Relaxed structures from a DFT study of Co substituting for Si at the coincidence interface of Si-terminated CoSi2(111) with bcc Ta(110)

They can include metastable forms and reference structures, such as a clean host or a free molecule. Learned potentials proposed many of the starting structures, and made any amorphous part.

A periodic cell (Co41Si79Ta64), relaxed in r2SCAN with the first 46 atoms held:
184
Lattice="-7.5171 6.51 0 -11.2757 -6.51 0 -0.9638 0.3663 21.6601" pbc="T T T"
Co -14.222 -3.535 0.444
Co -8.584 -0.28 0.444
Si -12.315 -4.67 0.644
Si -6.677 -1.415 0.644
Si -8.768 -4.629 0.677
Si -3.13 -1.374 0.677
Si -12.531 1.862 0.696
Si -6.893 5.117 0.696
Si -10.67 -1.389 0.8
Si -14.338 -1.29 0.833
Si -5.032 1.866 0.8
Si -8.7 1.965 0.833
Ta -9.664 -2.753 18.799
Ta -4.026 0.502 18.799
Ta -12.078 1.443 18.819
Ta -6.44 4.698 18.819
Ta -12.563 -4.245 18.931
Ta -6.924 -0.99 18.931
Ta -17.401 0.978 18.903
Ta -14.606 2.638 18.903
Ta -11.763 4.233 18.903
Ta -8.968 5.893 18.903
Ta -15.198 -3.142 18.991
Ta -12.2 -1.425 18.959
Ta -14.822 -0.315 18.952
Ta -9.559 0.113 18.991
Ta -6.562 1.83 18.959
Ta -9.183 2.94 18.952
Si -11.538 -5.493 20.914
Si -13.61 -2.161 20.919
Si -5.9 -2.238 20.914
Si -7.972 1.094 20.919
Si -15.421 1.192 20.938
Si -9.783 4.447 20.938
Si -9.727 -1.806 21.067
Si -11.273 0.977 21.098
Si -4.089 1.449 21.067
Si -5.635 4.232 21.098
Co -11.519 -3.186 21.329
Co -5.881 0.069 21.329
Co -7.893 -3.146 21.434
Co -13.409 0.112 21.387
Co -2.255 0.109 21.434
Co -7.771 3.367 21.387
Co -17.198 -0.037 21.517
Co -11.56 3.218 21.517
Si -10.665 -3.508 2.191
Si -6.932 -3.502 2.171
Si -16.31 -0.275 2.229
Si -1.296 -0.253 2.175
Si -12.561 -0.226 2.239
Si -5.019 -0.241 2.184
Si -10.676 2.992 2.225
Si -6.919 3.012 2.232
Si -14.558 -3.442 2.575
Si -8.925 -0.203 2.575
Co -8.811 -4.594 2.943
Co -12.605 -4.548 2.91
Co -6.943 -1.284 2.887
Co -3.177 -1.328 2.951
Co -12.589 1.949 2.984
Co -6.954 5.172 2.966
Co -10.773 -1.371 3.068
Co -14.436 -1.271 3.129
Co -5.113 1.897 3.076
Co -8.811 1.978 3.108
Si -10.704 -5.675 3.716
Si -8.804 -2.436 3.754
Si -5.071 -2.402 3.771
Si -3.192 0.823 3.821
Si -14.447 0.886 3.833
Si -8.816 4.13 3.829
Si -12.598 -2.411 3.923
Si -10.75 0.869 3.855
Si -6.951 0.853 3.884
Si -5.1 4.133 3.857
Si -6.92 -1.308 5.243
Si -3.181 -1.328 5.213
Si -12.61 -4.608 5.272
Si -8.776 -4.61 5.253
Si -12.588 1.948 5.322
Si -6.956 5.149 5.292
Si -14.451 -1.313 5.42
Si -10.728 -1.328 5.353
Si -8.829 1.942 5.387
Si -5.079 1.939 5.364
Co -10.71 -5.702 5.992
Co -8.749 -2.384 6.027
Co -5.052 -2.37 6.124
Co -10.724 0.818 6.159
Co -6.958 0.833 6.196
Co -3.191 0.829 6.181
Co -14.442 0.877 6.163
Co -8.843 4.12 6.174
Co -5.078 4.109 6.161
Co -12.587 -2.48 6.277
Si -10.591 -3.536 6.555
Si -5.102 -0.218 6.835
Si -1.256 -0.21 6.848
Si -6.955 -3.469 6.907
Si -16.361 -0.195 6.881
Si -8.857 -0.244 6.897
Si -10.725 2.941 6.851
Si -6.956 3.031 6.934
Si -14.532 -3.514 6.981
Si -12.601 -0.236 6.951
Co -3.163 -1.329 7.569
Si -10.84 -5.697 8.299
Si -8.863 -2.356 8.289
Si -5.202 -2.47 8.408
Si -14.515 0.945 8.432
Si -10.725 0.88 8.442
Si -7.065 0.867 8.39
Si -5.111 4.165 8.419
Si -12.882 -2.313 8.507
Si -3.148 0.9 8.488
Si -8.745 4.09 8.472
Co -10.977 -3.438 8.68
Co -16.457 -0.056 9.237
Co -10.764 3.193 9.175
Co -12.588 -0.204 9.342
Co -7.097 -3.44 9.405
Co -1.43 -0.319 9.365
Co -8.833 -0.21 9.352
Co -6.833 2.899 9.376
Co -14.671 -3.452 9.467
Co -4.437 -0.703 9.615
Si -9.238 -4.324 9.672
Si -10.716 -1.518 9.68
Si -12.535 -4.498 9.836
Si -12.549 1.975 9.832
Si -8.949 2.074 9.813
Si -6.9 5.153 9.839
Si -14.605 -1.112 9.859
Si -6.723 -1.136 9.931
Si -5.087 1.435 9.857
Ta -10.989 -3.441 11.747
Ta -2.784 1.341 11.743
Ta -10.456 5.035 11.701
Ta -8.334 -1.88 11.794
Ta -18.898 0.243 11.764
Ta -7.99 0.941 11.849
Ta -10.661 2.251 11.843
Ta -13.247 3.509 11.802
Ta -7.91 3.835 11.823
Ta -13.633 -2.344 11.861
Ta -16.282 -1.028 11.863
Ta -10.866 -0.546 11.94
Ta -13.443 0.559 11.854
Ta -5.418 -0.17 12.013
Ta -15.973 1.766 11.958
Ta -5.312 2.749 11.965
Ta -9.01 5.879 14.132
Ta -12.511 -4.301 14.15
Ta -15.089 -3.066 14.241
Ta -9.695 -2.674 14.193
Ta -12.283 -1.453 14.218
Ta -6.904 -1.051 14.25
Ta -14.866 -0.237 14.239
Ta -9.451 0.191 14.242
Ta -4.039 0.613 14.243
Ta -17.465 0.984 14.191
Ta -12.041 1.398 14.222
Ta -6.662 1.809 14.246
Ta -14.611 2.629 14.233
Ta -9.242 3.039 14.204
Ta -11.81 4.263 14.171
Ta -6.432 4.655 14.206
Ta -11.125 -3.5 16.512
Ta -8.276 -1.864 16.544
Ta -5.482 -0.236 16.538
Ta -18.854 0.172 16.501
Ta -13.46 0.565 16.542
Ta -2.627 1.403 16.529
Ta -16.035 1.8 16.531
Ta -10.627 2.224 16.542
Ta -13.201 3.435 16.529
Ta -7.825 3.821 16.527
Ta -10.387 5.069 16.512
Ta -13.688 -2.27 16.576
Ta -16.267 -1.039 16.554
Ta -10.87 -0.644 16.553
Ta -8.054 0.983 16.591
Ta -5.234 2.62 16.569

A periodic cell (Co41Si79Ta64, net moment 1.1 μB), relaxed in r2SCAN with the first 46 atoms held:
184
Lattice="-7.5171 6.51 0 -11.2757 -6.51 0 -0.9638 0.3663 21.6601" pbc="T T T"
Co -14.222 -3.535 0.444
Co -8.584 -0.28 0.444
Si -12.315 -4.67 0.644
Si -6.677 -1.415 0.644
Si -8.768 -4.629 0.677
Si -3.13 -1.374 0.677
Si -12.531 1.862 0.696
Si -6.893 5.117 0.696
Si -10.67 -1.389 0.8
Si -14.338 -1.29 0.833
Si -5.032 1.866 0.8
Si -8.7 1.965 0.833
Ta -9.664 -2.753 18.799
Ta -4.026 0.502 18.799
Ta -12.078 1.443 18.819
Ta -6.44 4.698 18.819
Ta -12.563 -4.245 18.931
Ta -6.924 -0.99 18.931
Ta -17.401 0.978 18.903
Ta -14.606 2.638 18.903
Ta -11.763 4.233 18.903
Ta -8.968 5.893 18.903
Ta -15.198 -3.142 18.991
Ta -12.2 -1.425 18.959
Ta -14.822 -0.315 18.952
Ta -9.559 0.113 18.991
Ta -6.562 1.83 18.959
Ta -9.183 2.94 18.952
Si -11.538 -5.493 20.914
Si -13.61 -2.161 20.919
Si -5.9 -2.238 20.914
Si -7.972 1.094 20.919
Si -15.421 1.192 20.938
Si -9.783 4.447 20.938
Si -9.727 -1.806 21.067
Si -11.273 0.977 21.098
Si -4.089 1.449 21.067
Si -5.635 4.232 21.098
Co -11.519 -3.186 21.329
Co -5.881 0.069 21.329
Co -7.893 -3.146 21.434
Co -13.409 0.112 21.387
Co -2.255 0.109 21.434
Co -7.771 3.367 21.387
Co -17.198 -0.037 21.517
Co -11.56 3.218 21.517
Si -10.689 -3.476 2.199
Si -6.957 -3.472 2.177
Si -16.333 -0.239 2.222
Si -12.582 -0.195 2.242
Si -5.039 -0.217 2.176
Si -1.319 -0.226 2.175
Si -10.703 3.029 2.226
Si -6.946 3.049 2.233
Si -14.577 -3.395 2.569
Si -8.958 -0.147 2.567
Co -12.631 -4.514 2.903
Co -6.981 -1.236 2.87
Co -8.841 -4.562 2.952
Co -3.207 -1.286 2.968
Co -5.136 1.933 3.043
Co -12.615 1.982 2.987
Co -6.974 5.215 2.968
Co -10.79 -1.323 3.07
Co -14.466 -1.228 3.126
Co -8.843 2.027 3.107
Si -10.739 -5.635 3.734
Si -8.831 -2.393 3.751
Si -5.106 -2.357 3.77
Si -14.477 0.931 3.84
Si -3.217 0.861 3.815
Si -8.856 4.185 3.828
Si -5.13 4.183 3.849
Si -12.617 -2.363 3.905
Si -10.775 0.927 3.865
Si -6.99 0.906 3.862
Si -6.979 -1.233 5.222
Si -8.833 -4.552 5.264
Si -12.653 -4.549 5.272
Si -3.238 -1.252 5.287
Si -12.636 2.005 5.326
Si -5.131 2.015 5.262
Si -7.002 5.227 5.292
Si -14.494 -1.237 5.407
Si -10.759 -1.225 5.356
Si -8.877 2.028 5.385
Co -10.786 -5.648 6.035
Co -8.8 -2.3 6.025
Co -5.14 -2.325 6.109
Co -8.907 4.215 6.142
Co -12.599 -2.391 6.241
Co -14.502 0.93 6.173
Co -10.753 0.94 6.18
Co -6.98 0.918 6.188
Co -3.271 0.945 6.181
Co -5.12 4.166 6.162
Si -10.63 -3.461 6.552
Si -5.121 -0.196 6.764
Si -14.493 -3.382 6.902
Si -7.018 -3.418 6.893
Si -12.631 -0.164 6.936
Si -8.883 -0.155 6.91
Si -1.409 -0.164 6.929
Si -16.416 -0.139 6.9
Si -10.772 3.115 6.92
Si -7.081 3.148 6.866
Co -5.142 2.047 7.603
Si -10.88 -5.659 8.328
Si -5.202 -2.365 8.338
Si -8.91 -2.266 8.288
Si -7.153 0.925 8.446
Si -14.561 1.024 8.442
Si -8.874 4.2 8.407
Si -12.912 -2.28 8.486
Si -16.418 -2.202 8.46
Si -10.776 0.96 8.45
Si -3.215 1.006 8.495
Co -10.991 -3.418 8.687
Co -6.919 3.036 9.207
Co -7.058 -3.299 9.35
Co -12.628 -0.164 9.304
Co -16.484 0.024 9.297
Co -10.832 3.333 9.334
Co -14.736 -3.413 9.437
Co -1.496 -0.255 9.431
Co -8.964 -0.152 9.406
Si -9.202 -4.238 9.668
Si -10.792 -1.504 9.684
Co -5.245 0.866 9.748
Si -3.798 -0.907 9.831
Si -12.616 1.991 9.826
Si -8.934 2.169 9.823
Si -6.972 5.201 9.817
Si -12.578 -4.429 9.85
Si -14.608 -1.059 9.861
Si -6.753 -1.015 9.935
Ta -5.231 2.525 11.747
Ta -10.958 -3.485 11.758
Ta -13.606 -2.433 11.804
Ta -8.278 -1.965 11.785
Ta -16.263 -1.166 11.836
Ta -18.838 0.185 11.805
Ta -7.919 0.843 11.798
Ta -2.725 1.228 11.753
Ta -7.752 3.713 11.828
Ta -13.396 0.48 11.88
Ta -15.933 1.671 11.923
Ta -10.605 2.12 11.853
Ta -13.189 3.405 11.851
Ta -10.814 -0.637 11.974
Ta -5.319 -0.317 12.025
Ta -10.256 4.854 11.961
Ta -12.477 -4.354 14.153
Ta -15.067 -3.152 14.171
Ta -9.661 -2.727 14.191
Ta -12.262 -1.525 14.214
Ta -14.843 -0.314 14.222
Ta -9.401 0.123 14.25
Ta -17.422 0.918 14.181
Ta -12.009 1.321 14.241
Ta -6.589 1.73 14.193
Ta -14.588 2.554 14.226
Ta -9.172 2.95 14.228
Ta -11.762 4.173 14.244
Ta -6.36 4.572 14.191
Ta -8.918 5.819 14.216
Ta -6.863 -1.123 14.252
Ta -3.982 0.531 14.255
Ta -11.106 -3.522 16.513
Ta -8.259 -1.896 16.543
Ta -16.241 -1.08 16.541
Ta -5.46 -0.273 16.539
Ta -18.821 0.152 16.519
Ta -13.447 0.519 16.543
Ta -2.604 1.37 16.535
Ta -16.018 1.764 16.525
Ta -5.204 2.58 16.545
Ta -13.189 3.392 16.537
Ta -7.786 3.781 16.53
Ta -10.354 5.025 16.546
Ta -13.677 -2.309 16.565
Ta -10.857 -0.679 16.558
Ta -8.027 0.955 16.577
Ta -10.6 2.178 16.556

A periodic cell (Co40Si80Ta64), relaxed in r2SCAN with the first 46 atoms held:
184
Lattice="-7.5171 6.51 0 -11.2757 -6.51 0 -0.9638 0.3663 21.6601" pbc="T T T"
Co -14.222 -3.535 0.444
Co -8.584 -0.28 0.444
Si -12.315 -4.67 0.644
Si -6.677 -1.415 0.644
Si -8.768 -4.629 0.677
Si -3.13 -1.374 0.677
Si -12.531 1.862 0.696
Si -6.893 5.117 0.696
Si -10.67 -1.389 0.8
Si -14.338 -1.29 0.833
Si -5.032 1.866 0.8
Si -8.7 1.965 0.833
Ta -9.664 -2.753 18.799
Ta -4.026 0.502 18.799
Ta -12.078 1.443 18.819
Ta -6.44 4.698 18.819
Ta -12.563 -4.245 18.931
Ta -6.924 -0.99 18.931
Ta -17.401 0.978 18.903
Ta -14.606 2.638 18.903
Ta -11.763 4.233 18.903
Ta -8.968 5.893 18.903
Ta -15.198 -3.142 18.991
Ta -12.2 -1.425 18.959
Ta -14.822 -0.315 18.952
Ta -9.559 0.113 18.991
Ta -6.562 1.83 18.959
Ta -9.183 2.94 18.952
Si -11.538 -5.493 20.914
Si -13.61 -2.161 20.919
Si -5.9 -2.238 20.914
Si -7.972 1.094 20.919
Si -15.421 1.192 20.938
Si -9.783 4.447 20.938
Si -9.727 -1.806 21.067
Si -11.273 0.977 21.098
Si -4.089 1.449 21.067
Si -5.635 4.232 21.098
Co -11.519 -3.186 21.329
Co -5.881 0.069 21.329
Co -7.893 -3.146 21.434
Co -13.409 0.112 21.387
Co -2.255 0.109 21.434
Co -7.771 3.367 21.387
Co -17.198 -0.037 21.517
Co -11.56 3.218 21.517
Si -10.67 -3.49 2.183
Si -6.949 -3.495 2.17
Si -16.326 -0.261 2.225
Si -12.576 -0.229 2.232
Si -5.032 -0.235 2.183
Si -1.311 -0.24 2.17
Si -10.688 2.994 2.225
Si -6.938 3.026 2.232
Si -14.589 -3.435 2.571
Si -8.951 -0.18 2.571
Co -8.829 -4.578 2.947
Co -12.615 -4.516 2.866
Co -6.977 -1.261 2.866
Co -3.192 -1.323 2.947
Co -12.607 1.935 2.96
Co -6.969 5.19 2.96
Co -10.784 -1.352 3.07
Co -14.463 -1.265 3.12
Co -5.146 1.903 3.07
Co -8.825 1.99 3.12
Si -10.731 -5.659 3.709
Si -5.093 -2.404 3.709
Si -8.826 -2.42 3.762
Si -3.189 0.836 3.762
Si -14.471 0.891 3.824
Si -8.833 4.147 3.824
Si -12.616 -2.389 3.902
Si -10.766 0.89 3.859
Si -6.978 0.866 3.901
Si -5.128 4.145 3.859
Si -12.603 -4.567 5.214
Si -6.965 -1.312 5.214
Si -8.815 -4.591 5.257
Si -3.178 -1.336 5.257
Si -12.627 1.918 5.292
Si -6.989 5.173 5.292
Si -14.488 -1.297 5.407
Si -10.755 -1.282 5.355
Si -8.851 1.958 5.407
Si -5.117 1.973 5.355
Co -10.756 -5.691 5.996
Co -5.119 -2.435 5.996
Co -8.797 -2.349 6.047
Co -3.159 0.906 6.047
Co -12.605 -2.44 6.249
Co -6.968 0.815 6.248
Co -14.491 0.875 6.155
Co -10.752 0.878 6.168
Co -8.853 4.13 6.155
Co -5.114 4.133 6.169
Si -10.631 -3.52 6.547
Si -4.994 -0.265 6.547
Si -14.548 -3.466 6.934
Si -7.005 -3.471 6.884
Si -16.41 -0.185 6.891
Si -12.632 -0.206 6.945
Si -8.91 -0.211 6.933
Si -1.367 -0.216 6.884
Si -6.994 3.049 6.944
Si -10.772 3.07 6.891
Si -10.879 -5.666 8.284
Si -5.242 -2.411 8.285
Si -8.91 -2.313 8.317
Si -3.272 0.942 8.317
Si -14.566 0.947 8.419
Si -10.812 0.928 8.438
Si -8.928 4.202 8.419
Si -5.174 4.183 8.438
Si -12.902 -2.286 8.471
Si -7.263 0.969 8.47
Co -10.995 -3.422 8.674
Co -5.357 -0.167 8.675
Co -12.649 -0.189 9.34
Co -16.5 -0.042 9.26
Co -7.011 3.066 9.339
Co -10.862 3.213 9.259
Co -14.662 -3.403 9.447
Co -7.135 -3.448 9.39
Co -1.497 -0.193 9.39
Co -9.024 -0.148 9.447
Si -9.272 -4.312 9.68
Si -10.817 -1.529 9.71
Si -3.634 -1.057 9.68
Si -5.179 1.726 9.71
Si -12.638 1.982 9.837
Si -7 5.237 9.837
Si -12.571 -4.43 9.856
Si -6.934 -1.175 9.856
Si -14.643 -1.096 9.861
Si -9.005 2.159 9.861
Ta -10.984 -3.447 11.787
Ta -13.619 -2.343 11.844
Ta -8.344 -1.907 11.817
Ta -5.346 -0.192 11.787
Ta -18.875 0.237 11.822
Ta -7.981 0.911 11.844
Ta -2.706 1.348 11.818
Ta -13.238 3.492 11.822
Ta -16.295 -1.055 11.873
Ta -13.455 0.539 11.872
Ta -10.658 2.2 11.873
Ta -7.817 3.794 11.872
Ta -10.88 -0.578 11.975
Ta -15.979 1.737 11.957
Ta -5.242 2.677 11.975
Ta -10.341 4.992 11.957
Ta -12.499 -4.307 14.19
Ta -9.681 -2.68 14.212
Ta -12.28 -1.469 14.235
Ta -6.861 -1.052 14.19
Ta -14.859 -0.249 14.245
Ta -4.043 0.575 14.212
Ta -17.444 0.972 14.214
Ta -12.036 1.377 14.239
Ta -6.642 1.786 14.234
Ta -14.605 2.622 14.228
Ta -9.221 3.006 14.245
Ta -11.806 4.227 14.214
Ta -6.399 4.632 14.239
Ta -8.967 5.877 14.228
Ta -15.067 -3.087 14.25
Ta -9.429 0.168 14.25
Ta -11.114 -3.5 16.525
Ta -8.263 -1.864 16.541
Ta -5.476 -0.245 16.525
Ta -18.839 0.172 16.531
Ta -13.454 0.556 16.549
Ta -2.625 1.391 16.541
Ta -16.023 1.8 16.536
Ta -13.201 3.427 16.531
Ta -7.816 3.811 16.548
Ta -10.385 5.055 16.536
Ta -13.682 -2.28 16.586
Ta -16.254 -1.05 16.561
Ta -10.862 -0.652 16.564
Ta -8.044 0.974 16.586
Ta -10.616 2.205 16.561
Ta -5.224 2.602 16.564

A periodic cell (Co41Si79Ta64, net moment 1.9 μB), relaxed in r2SCAN with the first 46 atoms held:
184
Lattice="-7.5171 6.51 0 -11.2757 -6.51 0 -0.9638 0.3663 21.6601" pbc="T T T"
Co -14.222 -3.535 0.444
Co -8.584 -0.28 0.444
Si -12.315 -4.67 0.644
Si -6.677 -1.415 0.644
Si -8.768 -4.629 0.677
Si -3.13 -1.374 0.677
Si -12.531 1.862 0.696
Si -6.893 5.117 0.696
Si -10.67 -1.389 0.8
Si -14.338 -1.29 0.833
Si -5.032 1.866 0.8
Si -8.7 1.965 0.833
Ta -9.664 -2.753 18.799
Ta -4.026 0.502 18.799
Ta -12.078 1.443 18.819
Ta -6.44 4.698 18.819
Ta -12.563 -4.245 18.931
Ta -6.924 -0.99 18.931
Ta -17.401 0.978 18.903
Ta -14.606 2.638 18.903
Ta -11.763 4.233 18.903
Ta -8.968 5.893 18.903
Ta -15.198 -3.142 18.991
Ta -12.2 -1.425 18.959
Ta -14.822 -0.315 18.952
Ta -9.559 0.113 18.991
Ta -6.562 1.83 18.959
Ta -9.183 2.94 18.952
Si -11.538 -5.493 20.914
Si -13.61 -2.161 20.919
Si -5.9 -2.238 20.914
Si -7.972 1.094 20.919
Si -15.421 1.192 20.938
Si -9.783 4.447 20.938
Si -9.727 -1.806 21.067
Si -11.273 0.977 21.098
Si -4.089 1.449 21.067
Si -5.635 4.232 21.098
Co -11.519 -3.186 21.329
Co -5.881 0.069 21.329
Co -7.893 -3.146 21.434
Co -13.409 0.112 21.387
Co -2.255 0.109 21.434
Co -7.771 3.367 21.387
Co -17.198 -0.037 21.517
Co -11.56 3.218 21.517
Si -10.7 -3.494 2.194
Si -6.971 -3.494 2.168
Si -16.341 -0.263 2.224
Si -12.592 -0.214 2.239
Si -5.042 -0.236 2.178
Si -1.331 -0.248 2.176
Si -10.711 3.003 2.22
Si -6.951 3.028 2.232
Si -14.603 -3.44 2.571
Si -8.98 -0.176 2.564
Co -6.998 -1.26 2.842
Co -12.643 -4.536 2.896
Co -8.855 -4.583 2.95
Co -3.216 -1.321 2.974
Co -12.632 1.959 2.978
Co -6.986 5.189 2.963
Co -10.811 -1.35 3.078
Co -14.473 -1.266 3.116
Co -5.155 1.901 3.068
Co -8.856 2.001 3.105
Si -10.757 -5.666 3.728
Si -8.855 -2.423 3.744
Si -5.116 -2.388 3.754
Si -3.23 0.827 3.819
Si -14.493 0.89 3.821
Si -5.146 4.145 3.848
Si -8.858 4.152 3.834
Si -12.638 -2.405 3.911
Si -10.795 0.902 3.859
Si -7.005 0.879 3.862
Si -7.001 -1.292 5.129
Si -12.67 -4.594 5.256
Si -8.857 -4.602 5.258
Si -3.233 -1.334 5.292
Si -12.675 1.97 5.311
Si -5.161 1.967 5.345
Si -7.02 5.175 5.293
Si -14.512 -1.32 5.402
Si -10.802 -1.278 5.364
Si -8.9 1.969 5.386
Co -10.807 -5.687 6.026
Co -8.815 -2.343 6.028
Co -5.185 -2.362 6.103
Co -14.525 0.846 6.144
Co -5.147 4.125 6.149
Co -7.033 0.824 6.178
Co -10.822 0.91 6.166
Co -3.255 0.867 6.165
Co -8.886 4.12 6.166
Co -12.646 -2.469 6.261
Si -10.651 -3.506 6.559
Si -5.113 -0.207 6.679
Si -7.04 -3.552 6.857
Si -16.442 -0.189 6.882
Si -12.667 -0.226 6.937
Si -9.003 -0.167 6.877
Si -1.399 -0.245 6.91
Si -7.008 3.019 6.929
Si -10.805 3.084 6.917
Si -14.6 -3.477 6.961
Co -7.052 -1.31 7.552
Si -10.917 -5.709 8.32
Si -8.995 -2.357 8.321
Si -5.228 -2.441 8.419
Si -10.798 0.915 8.45
Si -7.157 0.883 8.448
Si -3.227 0.923 8.411
Si -14.588 0.96 8.434
Si -8.845 4.137 8.415
Si -5.164 4.202 8.406
Si -12.95 -2.33 8.497
Co -11.039 -3.464 8.697
Co -16.513 -0.058 9.243
Co -7.114 -3.389 9.308
Co -12.661 -0.202 9.309
Co -8.954 -0.194 9.313
Co -6.863 2.964 9.341
Co -10.8 3.289 9.321
Co -1.548 -0.313 9.445
Co -14.761 -3.491 9.463
Si -9.248 -4.335 9.65
Si -10.822 -1.518 9.665
Si -3.948 -0.968 9.827
Si -5.234 1.3 9.843
Si -12.623 1.965 9.81
Si -8.955 2.104 9.81
Si -6.974 5.174 9.84
Si -12.604 -4.49 9.861
Si -14.65 -1.109 9.86
Co -6.387 -0.867 9.87
Ta -8.183 -1.87 11.625
Ta -10.944 -3.452 11.732
Ta -13.596 -2.363 11.833
Ta -18.841 0.221 11.814
Ta -7.888 0.906 11.779
Ta -2.68 1.325 11.847
Ta -13.153 3.492 11.781
Ta -16.262 -1.062 11.874
Ta -10.774 -0.585 11.93
Ta -13.384 0.521 11.875
Ta -15.908 1.759 11.91
Ta -10.599 2.198 11.869
Ta -7.773 3.763 11.865
Ta -5.304 -0.217 12.021
Ta -5.205 2.675 11.953
Ta -10.268 4.965 11.953
Ta -9.63 -2.678 14.145
Ta -12.448 -4.3 14.174
Ta -15.033 -3.085 14.248
Ta -12.232 -1.468 14.201
Ta -6.856 -1.083 14.215
Ta -14.822 -0.253 14.232
Ta -9.393 0.166 14.223
Ta -17.401 0.975 14.183
Ta -11.996 1.367 14.229
Ta -6.603 1.772 14.237
Ta -14.565 2.607 14.198
Ta -9.179 2.994 14.24
Ta -11.767 4.217 14.225
Ta -6.362 4.628 14.228
Ta -8.919 5.868 14.233
Ta -3.983 0.581 14.277
Ta -11.091 -3.498 16.505
Ta -8.257 -1.876 16.53
Ta -10.845 -0.659 16.548
Ta -5.46 -0.251 16.54
Ta -18.813 0.172 16.525
Ta -13.433 0.551 16.538
Ta -16.008 1.799 16.518
Ta -13.188 3.42 16.528
Ta -7.792 3.805 16.541
Ta -10.361 5.049 16.549
Ta -13.658 -2.277 16.58
Ta -16.231 -1.047 16.555
Ta -8.029 0.968 16.58
Ta -2.595 1.395 16.551
Ta -10.6 2.201 16.554
Ta -5.202 2.604 16.571
